Relaxed surfaces of ZnIr3 (I4/mmm)

Miller indices refer to the conventional cell with roughly a = 3.8 Å, c = 7.6 Å. A slab's termination, or an adsorbate's site, needn't be the most stable one. Unless it was free, the lattice is the bulk crystal's, which may come from another functional.

A (112) slab (12 Ir and 4 Zn atoms), relaxed in RPBE:
16
Lattice="4.726 0 0 0 5.4993 0 0 0 21.029" pbc="T T F"
Zn 4.635 0 6.923
Ir 2.289 1.368 7.225
Ir 2.289 4.131 7.225
Ir 4.619 2.75 7.288
Ir 3.129 0 9.409
Ir 0.729 1.349 9.381
Zn 3.081 2.75 9.435
Ir 0.729 4.151 9.381
Zn 1.572 0 11.594
Ir 3.923 1.401 11.648
Ir 1.524 2.75 11.62
Ir 3.923 4.098 11.648
Ir 0.034 0 13.741
Ir 2.364 1.381 13.804
Ir 2.364 4.118 13.804
Zn 0.018 2.75 14.106

A (112) slab with N added as an adsorbate (24 Ir, 1 N and 8 Zn atoms), relaxed in RPBE with the first 16 atoms held:
33
Lattice="4.726 5.4993 0 -4.726 5.4993 0 0 0 21.029" pbc="T T F"
Zn -0.091 5.499 5.673
Zn 4.635 5.499 5.673
Ir -0.107 2.75 6.038
Ir -2.437 4.131 5.975
Ir 2.289 4.131 5.975
Ir -2.437 6.868 5.975
Ir 2.289 6.868 5.975
Ir -0.107 8.249 6.038
Ir 0.729 1.349 8.131
Ir 0.729 4.151 8.131
Ir 0.729 6.848 8.131
Ir 0.729 9.65 8.131
Zn -1.645 2.75 8.185
Ir -1.597 5.499 8.159
Ir 3.129 5.499 8.159
Zn -1.645 8.249 8.185
Zn 1.574 5.499 10.333
Ir -0.795 1.381 10.386
Ir 1.528 2.754 10.36
Ir -0.819 4.122 10.419
Zn -3.173 5.499 10.365
Ir -0.82 6.876 10.419
Ir 1.528 8.245 10.36
Ir -0.795 9.617 10.386
Ir 0.069 5.499 12.503
Ir -2.394 4.067 12.609
Ir 2.346 4.133 12.557
Ir 4.676 5.499 12.591
Ir -2.394 6.932 12.609
Ir 2.346 6.866 12.557
Zn -0.035 2.802 12.816
Zn -0.035 8.196 12.815
N -3.164 5.5 13.692

A (112) slab with O added as an adsorbate (24 Ir, 1 O and 8 Zn atoms), relaxed in RPBE with the first 16 atoms held:
33
Lattice="4.726 5.4993 0 -4.726 5.4993 0 0 0 21.029" pbc="T T F"
Zn -0.091 5.499 5.673
Zn 4.635 5.499 5.673
Ir -0.107 2.75 6.038
Ir -2.437 4.131 5.975
Ir 2.289 4.131 5.975
Ir -2.437 6.868 5.975
Ir 2.289 6.868 5.975
Ir -0.107 8.249 6.038
Ir 0.729 1.349 8.131
Ir 0.729 4.151 8.131
Ir 0.729 6.848 8.131
Ir 0.729 9.65 8.131
Zn -1.645 2.75 8.185
Ir -1.597 5.499 8.159
Ir 3.129 5.499 8.159
Zn -1.645 8.249 8.185
Zn -3.154 5.499 10.332
Ir -0.813 1.386 10.421
Ir 1.537 2.744 10.357
Ir -0.792 4.124 10.384
Zn 1.565 5.499 10.368
Ir -0.792 6.875 10.384
Ir 1.537 8.254 10.357
Ir -0.813 9.612 10.421
Ir -2.366 4.122 12.546
Ir -4.655 5.499 12.502
Ir -2.366 6.877 12.546
Ir 2.34 4.059 12.602
Ir -0.021 5.499 12.565
Ir 2.34 6.939 12.602
Zn -0.022 2.701 12.819
Zn -0.022 8.297 12.819
O 1.586 5.499 13.838

A (112) slab with O added as an adsorbate (24 Ir, 1 O and 8 Zn atoms), relaxed in RPBE with the first 16 atoms held:
33
Lattice="4.726 5.4993 0 -4.726 5.4993 0 0 0 21.029" pbc="T T F"
Zn -0.091 5.499 5.673
Zn 4.635 5.499 5.673
Ir -0.107 2.75 6.038
Ir -2.437 4.131 5.975
Ir 2.289 4.131 5.975
Ir -2.437 6.868 5.975
Ir 2.289 6.868 5.975
Ir -0.107 8.249 6.038
Ir 0.729 1.349 8.131
Ir 0.729 4.151 8.131
Ir 0.729 6.848 8.131
Ir 0.729 9.65 8.131
Zn -1.645 2.75 8.185
Ir -1.597 5.499 8.159
Ir 3.129 5.499 8.159
Zn -1.645 8.249 8.185
Zn -3.149 5.501 10.327
Zn 1.577 5.497 10.327
Ir -0.799 1.396 10.381
Ir 1.533 2.75 10.364
Ir -0.799 4.103 10.381
Ir -0.814 6.907 10.418
Ir 1.544 8.249 10.354
Ir -0.814 9.591 10.418
Ir -2.337 4.154 12.531
Ir -4.651 5.534 12.477
Ir 0.075 5.464 12.477
Ir 2.389 6.844 12.531
Ir 2.373 4.168 12.627
Ir -2.353 6.83 12.627
Zn -0.036 2.75 12.811
Zn 0.203 8.249 12.938
O -1.66 8.249 13.873
